Relaxed structures from a DFT study of interstitial Si at the 30° Shockley partial in Si (Fd-3m)

They can include metastable forms and reference structures, such as a clean host or a free molecule. Learned potentials proposed many of the starting structures, and made any amorphous part.

The defect in the perfect supercell (Si577, charge +1, net moment 1 μB), relaxed in r2SCAN:
577
Lattice="20.0042 -18.8602 0 20.0042 18.8602 0 0 0 15.3993" pbc="T T T"
Si 20.007 -16.505 0.004
Si 22.23 -15.721 0.004
Si 15.563 -13.358 0.003
Si 22.227 -13.364 0.004
Si 17.786 -12.574 0.003
Si 24.451 -12.581 0.004
Si 11.117 -10.216 0.003
Si 17.784 -10.218 0.003
Si 24.446 -10.223 0.004
Si 13.339 -9.431 0.003
Si 20.006 -9.433 0.004
Si 26.672 -9.444 0.009
Si 13.338 -7.074 0.003
Si 20.003 -7.076 0.004
Si 26.647 -7.086 0.003
Si 8.894 -6.289 0.003
Si 15.561 -6.289 0.003
Si 22.224 -6.289 0.004
Si 28.869 -6.314 0.026
Si 8.894 -3.932 0.003
Si 15.56 -3.932 0.003
Si 22.221 -3.932 0.003
Si 35.57 -3.929 0.001
Si 4.449 -3.146 0.003
Si 11.116 -3.147 0.003
Si 17.781 -3.145 0.003
Si 24.44 -3.137 0.007
Si 31.14 -3.113 0.041
Si 4.448 -0.789 0.003
Si 11.116 -0.79 0.003
Si 17.782 -0.788 0.003
Si 24.447 -0.781 0.003
Si 31.13 -0.76 0.011
Si 37.79 -0.787 0.003
Si 0.004 -0.002 0.003
Si 6.671 -0.006 0.004
Si 13.339 -0.005 0.003
Si 20.004 0 0.003
Si 26.667 0.007 0.006
Si 33.357 0.008 0.003
Si 6.67 2.351 0.004
Si 13.341 2.351 0.004
Si 20.006 2.357 0.003
Si 26.675 2.365 0.003
Si 33.348 2.364 0.004
Si 8.893 3.134 0.004
Si 15.562 3.139 0.003
Si 22.228 3.145 0.003
Si 28.898 3.147 0.004
Si 35.571 3.146 0.003
Si 8.892 5.49 0.006
Si 15.564 5.496 0.004
Si 22.23 5.502 0.003
Si 28.898 5.504 0.003
Si 11.12 6.26 0.011
Si 17.786 6.284 0.003
Si 24.452 6.288 0.003
Si 31.122 6.287 0.004
Si 11.134 8.613 0.028
Si 17.787 8.642 0.004
Si 24.453 8.645 0.003
Si 13.348 9.418 0.005
Si 20.009 9.429 0.003
Si 26.676 9.43 0.003
Si 13.363 11.774 0.017
Si 20.01 11.786 0.004
Si 26.676 11.787 0.003
Si 15.577 12.575 0.006
Si 22.232 12.573 0.003
Si 22.231 14.929 0.003
Si 17.788 15.716 0.004
Si 28.881 -3.851 0.143
Si 18.897 -15.718 1.929
Si 18.895 -13.361 1.929
Si 25.563 -13.365 1.929
Si 14.452 -12.574 1.928
Si 21.118 -12.577 1.929
Si 14.45 -10.217 1.928
Si 21.115 -10.22 1.929
Si 27.786 -10.225 1.932
Si 10.006 -9.431 1.928
Si 16.673 -9.432 1.928
Si 23.338 -9.435 1.93
Si 10.005 -7.074 1.928
Si 16.671 -7.075 1.928
Si 23.333 -7.078 1.929
Si 30.031 -7.082 1.947
Si 12.228 -6.289 1.928
Si 18.893 -6.289 1.929
Si 25.556 -6.292 1.938
Si 32.248 -6.286 1.931
Si 5.561 -3.931 1.928
Si 12.226 -3.932 1.928
Si 18.891 -3.932 1.928
Si 25.524 -3.935 1.941
Si 32.252 -3.929 1.948
Si 7.783 -3.147 1.928
Si 14.448 -3.147 1.928
Si 21.112 -3.143 1.929
Si 34.471 -3.141 1.93
Si 1.115 -0.788 1.928
Si 7.783 -0.79 1.929
Si 14.45 -0.79 1.928
Si 21.114 -0.786 1.928
Si 34.46 -0.784 1.93
Si 27.779 -0.748 1.94
Si 3.338 -0.003 1.928
Si 10.005 -0.006 1.929
Si 16.672 -0.003 1.928
Si 23.336 0.003 1.93
Si 30.011 0.01 1.936
Si 36.682 0.001 1.929
Si 3.337 2.354 1.929
Si 10.006 2.351 1.93
Si 16.673 2.354 1.928
Si 23.339 2.36 1.928
Si 30.009 2.367 1.931
Si 36.679 2.358 1.929
Si 5.56 3.138 1.929
Si 12.23 3.131 1.931
Si 18.895 3.142 1.928
Si 25.561 3.148 1.929
Si 32.234 3.146 1.929
Si 12.234 5.486 1.936
Si 18.897 5.499 1.928
Si 25.563 5.505 1.928
Si 32.233 5.503 1.929
Si 7.782 6.278 1.93
Si 14.454 6.279 1.93
Si 21.118 6.287 1.928
Si 27.786 6.288 1.928
Si 14.457 8.636 1.932
Si 21.12 8.644 1.928
Si 27.787 8.645 1.928
Si 10.004 9.418 1.932
Si 16.677 9.427 1.929
Si 23.342 9.431 1.928
Si 16.682 11.785 1.932
Si 23.343 11.788 1.928
Si 18.903 12.573 1.93
Si 25.565 12.572 1.928
Si 18.9 14.93 1.929
Si 21.122 15.715 1.929
Si 27.715 -3.096 2.035
Si 20.008 -16.505 3.853
Si 22.231 -15.72 3.853
Si 15.562 -13.36 3.853
Si 22.229 -13.363 3.853
Si 17.785 -12.576 3.853
Si 24.452 -12.578 3.854
Si 11.117 -10.216 3.853
Si 17.783 -10.219 3.853
Si 24.45 -10.221 3.854
Si 13.339 -9.431 3.853
Si 20.005 -9.433 3.854
Si 26.673 -9.436 3.855
Si 13.338 -7.074 3.853
Si 20.003 -7.076 3.853
Si 26.673 -7.079 3.856
Si 8.895 -6.288 3.853
Si 15.561 -6.29 3.853
Si 22.224 -6.289 3.855
Si 28.893 -6.291 3.858
Si 8.894 -3.932 3.853
Si 15.558 -3.933 3.852
Si 22.212 -3.932 3.858
Si 28.907 -3.935 3.877
Si 35.575 -3.931 3.856
Si 4.451 -3.145 3.853
Si 11.116 -3.147 3.853
Si 17.779 -3.145 3.852
Si 24.429 -3.14 3.865
Si 31.124 -3.137 3.858
Si 4.449 -0.788 3.853
Si 11.117 -0.79 3.853
Si 17.782 -0.788 3.853
Si 24.445 -0.782 3.855
Si 31.124 -0.781 3.856
Si 37.792 -0.787 3.854
Si 0.006 -0.001 3.853
Si 6.672 -0.004 3.853
Si 13.34 -0.007 3.854
Si 20.003 0 3.853
Si 26.662 0.018 3.865
Si 33.347 0.002 3.854
Si 13.342 2.349 3.856
Si 6.671 2.353 3.853
Si 20.006 2.357 3.853
Si 26.671 2.373 3.858
Si 33.345 2.359 3.854
Si 8.894 3.137 3.854
Si 15.563 3.138 3.854
Si 22.227 3.146 3.853
Si 28.896 3.15 3.855
Si 35.568 3.143 3.853
Si 8.895 5.495 3.854
Si 15.565 5.495 3.855
Si 22.23 5.503 3.853
Si 28.898 5.506 3.854
Si 11.118 6.279 3.854
Si 17.786 6.284 3.854
Si 24.451 6.291 3.852
Si 31.121 6.288 3.853
Si 11.122 8.638 3.856
Si 17.788 8.642 3.854
Si 24.453 8.647 3.852
Si 13.343 9.426 3.854
Si 20.01 9.429 3.853
Si 26.676 9.431 3.853
Si 13.348 11.783 3.857
Si 20.012 11.786 3.854
Si 26.676 11.787 3.853
Si 15.569 12.573 3.854
Si 22.234 12.573 3.853
Si 22.233 14.93 3.853
Si 17.792 15.716 3.855
Si 18.897 -15.719 5.778
Si 18.895 -13.362 5.778
Si 25.564 -13.364 5.778
Si 14.451 -12.574 5.778
Si 21.118 -12.577 5.778
Si 14.45 -10.217 5.778
Si 21.116 -10.22 5.778
Si 27.788 -10.222 5.778
Si 10.006 -9.43 5.778
Si 16.672 -9.433 5.778
Si 23.339 -9.434 5.778
Si 10.005 -7.073 5.778
Si 16.671 -7.076 5.778
Si 23.337 -7.077 5.778
Si 30.016 -7.077 5.778
Si 12.228 -6.289 5.778
Si 18.892 -6.289 5.778
Si 25.559 -6.29 5.778
Si 32.236 -6.287 5.778
Si 5.561 -3.931 5.778
Si 12.227 -3.932 5.778
Si 18.884 -3.932 5.778
Si 25.555 -3.933 5.778
Si 32.238 -3.93 5.778
Si 7.784 -3.146 5.778
Si 14.45 -3.148 5.778
Si 21.101 -3.142 5.778
Si 27.775 -3.138 5.778
Si 34.46 -3.142 5.778
Si 1.117 -0.788 5.778
Si 7.783 -0.789 5.778
Si 14.451 -0.792 5.778
Si 21.112 -0.785 5.778
Si 27.786 -0.779 5.778
Si 34.458 -0.785 5.778
Si 3.339 -0.002 5.778
Si 10.006 -0.005 5.778
Si 16.672 -0.003 5.778
Si 23.332 0.005 5.778
Si 30.009 0.006 5.778
Si 36.681 0 5.778
Si 3.337 2.355 5.778
Si 10.006 2.353 5.778
Si 16.674 2.353 5.778
Si 23.337 2.362 5.778
Si 30.01 2.363 5.778
Si 36.679 2.357 5.778
Si 5.56 3.139 5.778
Si 12.229 3.137 5.778
Si 18.895 3.142 5.778
Si 32.233 3.145 5.778
Si 25.556 3.157 5.778
Si 12.231 5.495 5.778
Si 18.898 5.499 5.778
Si 25.561 5.512 5.778
Si 32.232 5.502 5.778
Si 7.782 6.281 5.778
Si 14.452 6.282 5.778
Si 21.119 6.287 5.778
Si 27.785 6.291 5.778
Si 14.455 8.64 5.778
Si 21.121 8.644 5.778
Si 27.787 8.647 5.778
Si 10.005 9.425 5.778
Si 16.677 9.428 5.778
Si 23.342 9.431 5.778
Si 16.68 11.785 5.778
Si 23.344 11.787 5.778
Si 18.902 12.572 5.778
Si 25.566 12.572 5.778
Si 18.903 14.929 5.778
Si 21.124 15.716 5.778
Si 20.008 -16.504 7.703
Si 22.231 -15.72 7.703
Si 15.562 -13.36 7.703
Si 22.229 -13.363 7.703
Si 17.785 -12.576 7.703
Si 24.452 -12.578 7.702
Si 11.117 -10.215 7.703
Si 17.783 -10.219 7.703
Si 24.45 -10.221 7.702
Si 13.339 -9.431 7.703
Si 20.005 -9.433 7.702
Si 26.673 -9.436 7.701
Si 13.338 -7.074 7.703
Si 20.003 -7.076 7.703
Si 26.673 -7.079 7.7
Si 8.895 -6.288 7.703
Si 15.561 -6.29 7.703
Si 22.224 -6.289 7.701
Si 28.893 -6.29 7.698
Si 8.894 -3.932 7.703
Si 15.558 -3.933 7.704
Si 22.212 -3.932 7.698
Si 28.907 -3.935 7.679
Si 35.575 -3.93 7.7
Si 4.451 -3.145 7.703
Si 11.116 -3.147 7.703
Si 17.779 -3.145 7.704
Si 24.429 -3.14 7.691
Si 31.124 -3.137 7.697
Si 4.449 -0.788 7.703
Si 11.117 -0.79 7.702
Si 17.782 -0.788 7.704
Si 24.445 -0.782 7.701
Si 31.124 -0.781 7.7
Si 37.792 -0.787 7.702
Si 0.006 -0.001 7.703
Si 6.672 -0.004 7.703
Si 13.34 -0.007 7.702
Si 20.003 0 7.704
Si 26.662 0.018 7.691
Si 33.347 0.002 7.702
Si 13.342 2.349 7.7
Si 6.671 2.353 7.703
Si 20.006 2.357 7.704
Si 26.671 2.373 7.698
Si 33.345 2.359 7.702
Si 8.894 3.137 7.702
Si 15.563 3.139 7.702
Si 22.227 3.146 7.704
Si 28.896 3.15 7.701
Si 35.568 3.143 7.703
Si 8.895 5.495 7.702
Si 15.565 5.496 7.702
Si 22.23 5.503 7.704
Si 28.898 5.506 7.702
Si 11.118 6.279 7.702
Si 17.786 6.284 7.703
Si 24.451 6.291 7.705
Si 31.121 6.288 7.703
Si 11.122 8.638 7.7
Si 17.788 8.641 7.702
Si 24.453 8.647 7.704
Si 13.343 9.426 7.702
Si 20.01 9.429 7.703
Si 26.676 9.431 7.703
Si 13.348 11.783 7.699
Si 20.012 11.786 7.702
Si 26.676 11.787 7.703
Si 15.569 12.573 7.702
Si 22.234 12.573 7.703
Si 22.233 14.93 7.703
Si 17.792 15.716 7.702
Si 27.715 -3.096 9.521
Si 18.897 -15.718 9.627
Si 18.895 -13.361 9.628
Si 25.563 -13.365 9.627
Si 14.452 -12.574 9.628
Si 21.118 -12.577 9.627
Si 14.45 -10.217 9.628
Si 21.115 -10.22 9.627
Si 27.786 -10.225 9.623
Si 10.006 -9.431 9.628
Si 16.673 -9.432 9.628
Si 23.338 -9.435 9.626
Si 10.005 -7.074 9.628
Si 16.671 -7.075 9.628
Si 23.333 -7.078 9.627
Si 30.032 -7.082 9.609
Si 12.228 -6.289 9.628
Si 18.893 -6.289 9.627
Si 25.556 -6.292 9.618
Si 32.248 -6.285 9.625
Si 5.561 -3.931 9.628
Si 12.227 -3.932 9.628
Si 18.891 -3.932 9.628
Si 25.524 -3.935 9.615
Si 32.252 -3.928 9.608
Si 7.783 -3.147 9.628
Si 14.448 -3.147 9.629
Si 21.112 -3.143 9.627
Si 34.471 -3.141 9.626
Si 1.115 -0.788 9.628
Si 7.783 -0.79 9.627
Si 14.45 -0.79 9.628
Si 21.114 -0.786 9.628
Si 34.46 -0.784 9.626
Si 27.779 -0.747 9.616
Si 3.338 -0.003 9.628
Si 10.005 -0.006 9.627
Si 16.672 -0.003 9.628
Si 23.336 0.003 9.627
Si 30.011 0.01 9.62
Si 36.682 0.001 9.627
Si 3.337 2.354 9.628
Si 10.006 2.351 9.626
Si 16.673 2.354 9.628
Si 23.339 2.361 9.628
Si 30.009 2.367 9.625
Si 36.679 2.358 9.627
Si 5.56 3.138 9.627
Si 12.23 3.131 9.625
Si 18.895 3.142 9.628
Si 25.561 3.148 9.627
Si 32.234 3.146 9.627
Si 12.234 5.486 9.62
Si 18.897 5.499 9.628
Si 25.563 5.505 9.628
Si 32.233 5.503 9.627
Si 7.782 6.278 9.626
Si 14.454 6.279 9.626
Si 21.118 6.287 9.628
Si 27.786 6.288 9.628
Si 14.457 8.636 9.623
Si 21.12 8.644 9.628
Si 27.787 8.645 9.628
Si 10.004 9.418 9.624
Si 16.677 9.427 9.627
Si 23.342 9.431 9.629
Si 16.682 11.785 9.624
Si 23.343 11.788 9.628
Si 18.903 12.573 9.626
Si 25.565 12.572 9.628
Si 18.9 14.93 9.628
Si 21.122 15.715 9.628
Si 28.881 -3.849 11.413
Si 26.672 -9.444 11.547
Si 28.868 -6.313 11.53
Si 24.44 -3.137 11.549
Si 31.141 -3.113 11.515
Si 31.131 -0.759 11.545
Si 11.12 6.259 11.545
Si 11.134 8.613 11.528
Si 13.363 11.774 11.539
Si 15.577 12.575 11.55
Si 20.007 -16.505 11.552
Si 22.23 -15.721 11.552
Si 15.563 -13.358 11.553
Si 22.227 -13.364 11.552
Si 17.786 -12.574 11.553
Si 24.451 -12.581 11.552
Si 11.117 -10.216 11.553
Si 17.784 -10.218 11.553
Si 24.446 -10.223 11.552
Si 13.339 -9.431 11.553
Si 20.006 -9.433 11.552
Si 13.338 -7.074 11.553
Si 20.003 -7.076 11.552
Si 26.647 -7.086 11.553
Si 8.894 -6.289 11.553
Si 15.561 -6.289 11.553
Si 22.224 -6.289 11.552
Si 8.894 -3.932 11.553
Si 15.56 -3.932 11.553
Si 22.221 -3.932 11.553
Si 35.57 -3.929 11.556
Si 4.449 -3.146 11.553
Si 11.116 -3.147 11.553
Si 17.781 -3.145 11.553
Si 4.448 -0.789 11.553
Si 11.116 -0.79 11.553
Si 17.782 -0.788 11.553
Si 24.447 -0.781 11.553
Si 37.79 -0.787 11.553
Si 0.004 -0.002 11.553
Si 6.671 -0.006 11.552
Si 13.339 -0.005 11.553
Si 20.004 0 11.553
Si 26.667 0.007 11.55
Si 33.357 0.008 11.553
Si 6.67 2.351 11.552
Si 13.341 2.351 11.552
Si 20.006 2.357 11.553
Si 26.675 2.365 11.553
Si 33.348 2.364 11.552
Si 8.893 3.134 11.552
Si 15.562 3.139 11.553
Si 22.228 3.145 11.553
Si 28.898 3.147 11.552
Si 35.571 3.146 11.553
Si 8.892 5.49 11.55
Si 15.564 5.496 11.552
Si 22.23 5.502 11.553
Si 28.898 5.504 11.553
Si 17.786 6.284 11.553
Si 24.452 6.288 11.553
Si 31.122 6.287 11.553
Si 17.787 8.642 11.552
Si 24.453 8.645 11.553
Si 13.348 9.418 11.551
Si 20.009 9.429 11.553
Si 26.676 9.43 11.553
Si 20.01 11.786 11.552
Si 26.676 11.787 11.553
Si 22.232 12.573 11.553
Si 22.231 14.929 11.553
Si 17.788 15.716 11.552
Si 18.898 -15.718 13.478
Si 18.895 -13.361 13.478
Si 25.554 -13.375 13.478
Si 14.452 -12.573 13.478
Si 21.118 -12.577 13.478
Si 14.45 -10.216 13.478
Si 21.115 -10.22 13.478
Si 27.758 -10.249 13.477
Si 10.006 -9.431 13.478
Si 16.673 -9.432 13.478
Si 23.338 -9.436 13.478
Si 30.074 -7.229 13.477
Si 10.005 -7.074 13.478
Si 16.671 -7.075 13.478
Si 23.33 -7.079 13.478
Si 12.228 -6.289 13.478
Si 18.893 -6.289 13.478
Si 25.553 -6.292 13.478
Si 32.274 -6.322 13.478
Si 29.555 -4.879 13.477
Si 5.56 -3.931 13.478
Si 12.227 -3.932 13.478
Si 18.891 -3.932 13.478
Si 25.535 -3.94 13.477
Si 32.197 -3.944 13.477
Si 7.783 -3.146 13.478
Si 14.449 -3.147 13.478
Si 21.112 -3.143 13.478
Si 27.744 -3.129 13.478
Si 34.453 -3.145 13.478
Si 1.114 -0.789 13.478
Si 7.782 -0.79 13.478
Si 14.45 -0.79 13.478
Si 21.114 -0.786 13.478
Si 27.795 -0.757 13.478
Si 34.459 -0.788 13.478
Si 3.336 -0.006 13.478
Si 10.005 -0.005 13.478
Si 16.672 -0.003 13.478
Si 23.336 0.003 13.478
Si 30.022 0.01 13.478
Si 36.68 0 13.478
Si 3.333 2.35 13.478
Si 10.005 2.352 13.478
Si 16.673 2.354 13.478
Si 23.339 2.36 13.478
Si 30.012 2.366 13.478
Si 36.679 2.357 13.478
Si 5.556 3.13 13.478
Si 12.229 3.135 13.478
Si 18.895 3.142 13.478
Si 25.561 3.147 13.478
Si 32.236 3.147 13.478
Si 12.232 5.491 13.478
Si 18.897 5.499 13.478
Si 25.564 5.504 13.478
Si 32.233 5.504 13.478
Si 7.773 6.258 13.478
Si 14.453 6.279 13.478
Si 21.118 6.287 13.478
Si 27.787 6.288 13.478
Si 14.457 8.636 13.477
Si 21.12 8.644 13.478
Si 27.787 8.645 13.478
Si 10.004 9.284 13.478
Si 16.678 9.428 13.478
Si 23.342 9.43 13.478
Si 16.679 11.785 13.478
Si 23.343 11.787 13.478
Si 18.901 12.572 13.478
Si 25.565 12.572 13.478
Si 18.897 14.929 13.478
Si 21.12 15.714 13.478
